Relaxed point defects in BeCdGe2As4 (I-4)

Each is one defect in a periodic cell, named by the atoms that it adds and removes. Nearby atoms may have rearranged, and its site needn't be the most stable one. Unless it was free, the lattice is the bulk crystal's, which may come from another functional.

One interstitial Zn atom (As24Be6Cd6Ge12Zn, charge +2), loosely relaxed in HSE06:
49
Lattice="2.8302 -8.4907 -5.6013 2.8302 8.4907 -5.6013 8.4907 -2.8302 5.6013" pbc="T T T"
Be 5.66 0.007 -11.178
Cd 5.616 -2.735 -8.466
Cd 5.646 2.808 -8.385
Ge 8.443 -0.048 -8.291
As 7.172 -4.284 -6.944
As 9.801 -1.434 -6.866
As 7.21 1.434 -6.851
As 4.109 4.254 -6.888
As 4.121 -1.425 -6.838
Ge 5.493 -5.678 -5.633
Be 8.519 -2.812 -5.59
Ge 5.679 -0.006 -5.581
Ge 11.307 0.011 -5.569
Be 2.867 2.84 -5.588
Zn 8.5 -5.68 -5.388
As 7.097 4.141 -4.359
As 6.923 -7.277 -4.349
As 4.183 -4.102 -4.309
As 10.045 -4.052 -4.319
As 7.064 -1.597 -4.323
As 12.724 -1.561 -4.312
As 4.241 1.525 -4.338
As 9.901 1.578 -4.305
As 4.285 7.239 -4.332
Cd 8.573 -0.103 -2.883
Ge 5.68 2.834 -2.91
Ge 5.63 -2.839 -2.814
Cd 2.81 0.002 -2.827
Cd 8.47 -5.663 -2.694
Ge 11.382 -2.774 -2.689
As 7.008 1.444 -1.354
As 10.049 -7.097 -1.277
As 6.906 -4.21 -1.285
As 4.367 -1.409 -1.328
As 1.202 1.382 -1.343
As 10.114 4.288 -1.332
As 10.043 -1.405 -1.225
Be 5.676 -5.648 0.013
Be 11.291 -5.647 0.012
Ge 2.836 -2.821 -0.026
Ge 8.463 -2.82 0.023
Be 5.621 -0.02 -0.031
Ge 8.647 2.859 -0.026
As 9.893 -4.374 1.264
As 7.031 -1.252 1.256
As 9.941 1.246 1.303
Ge 8.522 -5.66 2.791
Cd 5.668 -2.828 2.785
Ge 8.447 0 2.774

One interstitial Zn atom (As24Be6Cd6Ge12Zn, charge +1, atomic moments summing to 0.6 μB), relaxed in HSE06:
49
Lattice="2.8302 -8.4907 -5.6013 2.8302 8.4907 -5.6013 8.4907 -2.8302 5.6013" pbc="T T T"
Be 5.651 -0.002 -11.186
Cd 5.715 -2.81 -8.403
Ge 8.483 -0.001 -8.384
As 7.181 -4.27 -6.878
As 9.703 -1.475 -6.892
As 7.269 1.475 -6.897
As 4.126 4.262 -6.907
As 4.125 -1.352 -6.832
Ge 5.64 -5.687 -5.598
Be 2.846 -2.84 -5.595
Be 8.394 -2.825 -5.621
Ge 11.203 -0.061 -5.564
Ge 5.767 0.074 -5.565
Be 2.928 2.823 -5.63
As 9.916 -4.083 -4.354
As 7.065 -7.246 -4.33
As 4.259 -4.109 -4.327
As 7.1 -1.556 -4.296
As 12.719 -1.552 -4.331
As 4.274 1.571 -4.318
As 9.876 1.577 -4.306
As 7.064 4.121 -4.336
As 4.249 7.234 -4.329
Cd 2.831 -5.664 -2.821
Cd 8.426 -5.689 -2.8
Zn 11.318 -5.659 -2.845
Ge 5.664 -2.826 -2.798
Ge 11.327 -2.758 -2.772
Cd 2.858 -0.015 -2.84
Cd 8.492 0.011 -2.789
Ge 5.656 2.861 -2.806
Cd 8.471 5.66 -2.812
As 6.954 -4.222 -1.286
As 4.398 -1.407 -1.297
As 10.051 -1.367 -1.255
As 1.292 1.36 -1.288
As 6.896 1.414 -1.309
As 10.076 4.267 -1.327
As 10.035 -7.142 -1.24
Ge 8.493 2.835 -0.131
Be 5.681 -5.62 0.013
Ge 2.833 -2.811 -0.013
Ge 8.507 -2.821 -0.001
Be 5.658 -0.004 0.007
As 9.894 1.241 1.247
As 9.913 -4.396 1.258
As 7.065 -1.293 1.268
Ge 8.505 -5.663 2.783
Ge 8.482 -0.083 2.818

One interstitial Zn atom (As24Be6Cd6Ge12Zn), loosely relaxed in HSE06:
49
Lattice="2.8302 -8.4907 -5.6013 2.8302 8.4907 -5.6013 8.4907 -2.8302 5.6013" pbc="T T T"
Be 5.647 -0.004 -11.174
Cd 5.71 -2.836 -8.428
Ge 8.481 0.014 -8.376
Cd 5.663 2.786 -8.42
As 7.169 -4.272 -6.877
As 9.671 -1.472 -6.885
As 7.285 1.478 -6.861
As 4.14 4.27 -6.918
As 4.122 -1.394 -6.849
Be 2.947 2.812 -5.655
Ge 5.638 -5.689 -5.592
Be 2.847 -2.85 -5.608
Be 8.372 -2.816 -5.64
Ge 11.22 -0.076 -5.577
Ge 5.749 0.062 -5.559
As 9.84 -4.058 -4.394
As 7.066 -7.243 -4.326
As 4.245 -4.127 -4.316
As 7.141 -1.553 -4.287
As 12.699 -1.59 -4.318
As 4.273 1.603 -4.319
As 9.867 1.568 -4.303
As 7.08 4.136 -4.325
As 4.246 7.24 -4.321
Zn 11.319 -5.665 -2.877
Cd 8.417 -5.659 -2.812
Ge 5.675 -2.822 -2.818
Ge 11.298 -2.815 -2.787
Cd 2.857 0.016 -2.844
Cd 8.513 0.007 -2.765
Ge 5.656 2.87 -2.803
Cd 8.473 5.673 -2.784
As 10.029 -7.114 -1.261
As 6.949 -4.201 -1.272
As 4.402 -1.405 -1.313
As 1.272 1.372 -1.282
As 6.899 1.419 -1.301
As 10.08 4.257 -1.313
As 10.088 -1.388 -1.249
Ge 8.486 2.837 -0.092
Be 5.69 -5.614 0.031
Ge 2.84 -2.8 -0.007
Ge 8.513 -2.805 0.013
Be 5.655 -0.002 0.005
As 9.944 1.206 1.214
As 9.924 -4.386 1.265
As 7.063 -1.283 1.283
Ge 8.5 -5.665 2.775
Ge 8.498 -0.051 2.806

One interstitial Zn atom (As24Be6Cd6Ge12Zn, charge -1, atomic moments summing to 0.5 μB), relaxed in HSE06:
49
Lattice="2.8302 -8.4907 -5.6013 2.8302 8.4907 -5.6013 8.4907 -2.8302 5.6013" pbc="T T T"
Cd 5.653 -2.863 -8.454
Ge 8.388 -0.012 -8.433
Cd 5.637 2.828 -8.41
As 7.214 -4.246 -6.921
As 4.123 -1.454 -6.901
As 7.204 1.433 -6.886
As 4.08 4.248 -6.908
As 9.661 -1.42 -6.837
Be 2.863 2.792 -5.658
Ge 5.566 -5.592 -5.587
Be 8.446 -2.909 -5.568
Be 2.863 -2.799 -5.59
Ge 5.661 -0.016 -5.62
Ge 5.634 5.664 -5.579
Ge 11.306 0.009 -5.415
As 9.962 -4.132 -4.352
As 7.052 4.047 -4.361
As 4.158 7.234 -4.388
As 7.053 -7.225 -4.341
As 4.161 -4.04 -4.308
As 12.863 -1.656 -4.344
As 7.058 -1.584 -4.321
As 4.24 1.519 -4.331
As 9.766 1.638 -4.284
Cd 8.508 -5.599 -2.798
Ge 11.409 -2.862 -2.847
Ge 5.623 -2.817 -2.785
Cd 2.8 -0.025 -2.811
Cd 8.482 -0.044 -2.784
Ge 5.652 2.798 -2.803
Ge 11.29 2.821 -2.822
Cd 8.4 5.569 -2.786
Zn 8.453 -8.517 -2.694
As 10.125 -1.462 -1.362
As 1.25 1.449 -1.351
As 10.103 -7.079 -1.266
As 6.934 -4.229 -1.294
As 4.364 -1.408 -1.272
As 6.904 1.372 -1.277
As 10.054 4.257 -1.312
Ge 8.502 2.797 -0.054
Be 5.652 -5.627 -0.027
Ge 8.59 -2.866 0.013
Be 5.619 -0.023 0.042
As 7.018 -1.318 1.241
As 9.924 1.232 1.198
As 9.945 -4.475 1.265
Ge 8.498 -0.005 2.73
Be 8.52 -2.818 5.512

One interstitial Zn atom (As24Be6Cd6Ge12Zn, charge -2), relaxed in HSE06:
49
Lattice="2.8302 -8.4907 -5.6013 2.8302 8.4907 -5.6013 8.4907 -2.8302 5.6013" pbc="T T T"
Cd 5.64 -2.865 -8.451
Ge 8.348 -0.01 -8.438
Cd 5.607 2.827 -8.421
As 7.236 -4.253 -6.948
As 4.113 -1.47 -6.879
As 7.191 1.452 -6.892
As 4.062 4.276 -6.934
As 9.636 -1.374 -6.815
Be 2.881 2.797 -5.7
Ge 5.593 -5.592 -5.595
Be 8.463 -2.908 -5.587
Be 2.855 -2.814 -5.579
Ge 5.67 -0.018 -5.627
Ge 5.609 5.659 -5.493
Ge 11.301 0.017 -5.272
As 9.973 -4.136 -4.354
As 12.967 -1.739 -4.363
As 7.1 4.008 -4.365
As 4.082 7.279 -4.388
As 7.052 -7.236 -4.322
As 4.174 -4.053 -4.307
As 7.065 -1.59 -4.328
As 4.239 1.511 -4.343
As 9.637 1.716 -4.293
Ge 11.468 -2.877 -2.877
Cd 8.539 -5.609 -2.778
Ge 5.622 -2.805 -2.782
Cd 2.819 -0.063 -2.822
Cd 8.477 -0.034 -2.787
Ge 5.683 2.769 -2.818
Ge 11.224 2.819 -2.849
Cd 8.348 5.58 -2.758
Zn 8.449 -8.514 -2.621
As 10.161 -1.46 -1.412
As 1.286 1.458 -1.38
As 6.953 -4.209 -1.306
As 6.897 1.354 -1.251
As 10.05 4.278 -1.322
As 10.115 -7.11 -1.245
As 4.359 -1.43 -1.245
Be 5.641 -5.598 -0.075
Ge 8.514 2.801 -0.064
Ge 8.606 -2.831 0.007
Be 5.606 -0.032 0.059
As 9.941 1.225 1.173
As 9.92 -4.491 1.258
As 7 -1.311 1.272
Ge 8.505 0.015 2.723
Be 8.552 -2.824 5.451
